Relaxed crystal structures

ScAlN2 (R-3m), relaxed in HSE06:
{"group": "R-3m", "cell": {"a": 3.032, "c": 14.705}, "sites": [["Sc", "3a", 0, 0, 0], ["Al", "3b", 0, 0, 0.5], ["N", "6c", 0, 0, 0.2436]]}

CaHfN2 (I41/amd), relaxed in HSE06:
{"group": "I4_1/amd", "origin": 1, "cell": {"a": 4.652, "c": 9.517}, "sites": [["Hf", "4a", 0, 0, 0], ["Ca", "4b", 0, 0, 0.5], ["N", "8e", 0, 0, 0.2289]]}

ScAlN2 (P63mc), relaxed in HSE06:
{"group": "P6_3mc", "cell": {"a": 3.171, "c": 10.348}, "sites": [["Sc", "2b", "1/3", "2/3", 0], ["N", "2a", 0, 0, 0.0882], ["Al", "2a", 0, 0, 0.2631], ["N", "2b", "1/3", "2/3", 0.3361]]}

CaTiN2 (P4/nmm), relaxed in HSE06:
{"group": "P4/nmm", "origin": 2, "cell": {"a": 3.769, "c": 7.525}, "sites": [["Ca", "2c", 0.25, 0.25, 0.8504], ["Ti", "2c", 0.25, 0.25, 0.4075], ["N", "2b", 0.75, 0.25, 0.5], ["N", "2c", 0.25, 0.25, 0.1651]]}

YAlN2 (P4/nmm), relaxed in HSE06:
{"group": "P4/nmm", "origin": 2, "cell": {"a": 3.659, "c": 7.077}, "sites": [["Y", "2c", 0.25, 0.25, 0.8325], ["Al", "2c", 0.25, 0.25, 0.4166], ["N", "2b", 0.75, 0.25, 0.5], ["N", "2c", 0.25, 0.25, 0.1461]]}

LaScN2 (P4/nmm), relaxed in HSE06:
{"group": "P4/nmm", "origin": 2, "cell": {"a": 4.013, "c": 7.722}, "sites": [["La", "2c", 0.25, 0.25, 0.8388], ["Sc", "2c", 0.25, 0.25, 0.4156], ["N", "2b", 0.75, 0.25, 0.5], ["N", "2c", 0.25, 0.25, 0.1348]]}
